Relaxed crystal structures

TaNb2WSe8 (Imm2), relaxed in vdW-DF-cx:
{"group": "Imm2", "cell": {"a": 3.395, "b": 24.915, "c": 5.882}, "sites": [["Ta", "2a", 0, 0, 0], ["Nb", "4d", 0, 0.2499, 0.0082], ["W", "2b", 0, 0.5, 0.0115], ["Se", "4d", 0, 0.0657, 0.3426], ["Se", "4d", 0, 0.1821, 0.6744], ["Se", "4d", 0, 0.3181, 0.675], ["Se", "4d", 0, 0.4323, 0.3367]]}

NbSe2 (P63/mmc), relaxed in vdW-DF-cx:
{"group": "P6_3/mmc", "cell": {"a": 3.429, "c": 12.333}, "sites": [["Nb", "2b", 0, 0, 0.25], ["Se", "4f", "1/3", "2/3", 0.1137]]}

Nb3Se7 (P63/m), relaxed in vdW-DF-cx:
{"group": "P6_3/m", "cell": {"a": 9.154, "c": 11.786}, "sites": [["Nb", "6h", 0.2898, 0.8541, 0.25], ["Nb", "6h", 0.7069, 0.1456, 0.25], ["Se", "12i", 0.189, 0.2353, 0.1213], ["Se", "12i", 0.4665, 0.0951, 0.107], ["Se", "4f", "1/3", "2/3", 0.1061]]}

Nb2Se (P4/nmm), relaxed in vdW-DF-cx:
{"group": "P4/nmm", "origin": 2, "cell": {"a": 3.372, "c": 9.754}, "sites": [["Nb", "2c", 0.25, 0.25, 0.0766], ["Nb", "2c", 0.25, 0.25, 0.7536], ["Se", "2c", 0.25, 0.25, 0.3674]]}

Nb3WSe8 (P63/mmc), relaxed in vdW-DF-cx:
{"group": "P6_3/mmc", "cell": {"a": 6.796, "c": 12.404}, "sites": [["W", "2b", 0, 0, 0.25], ["Nb", "6h", 0.4924, -0.0152, 0.25], ["Se", "4f", "1/3", "2/3", 0.1074], ["Se", "12k", 0.8349, 0.6698, 0.1174]]}

Nb9Se16 (P-3m1), relaxed in vdW-DF-cx:
{"group": "P-3m1", "cell": {"a": 6.879, "c": 12.647}, "sites": [["Nb", "1a", 0, 0, 0], ["Nb", "2c", 0, 0, 0.2552], ["Nb", "6i", 0.4936, 0.5064, 0.2555], ["Se", "2d", "1/3", "2/3", 0.1178], ["Se", "6i", 0.8298, 0.1702, 0.1223], ["Se", "2d", "1/3", "2/3", 0.3914], ["Se", "6i", 0.833, 0.167, 0.3859]]}

NbSe2 (P63/mmc), relaxed in optB88-vdW:
{"group": "P6_3/mmc", "cell": {"a": 3.482, "c": 12.668}, "sites": [["Nb", "2b", 0, 0, 0.25], ["Se", "4f", "1/3", "2/3", 0.1172]]}
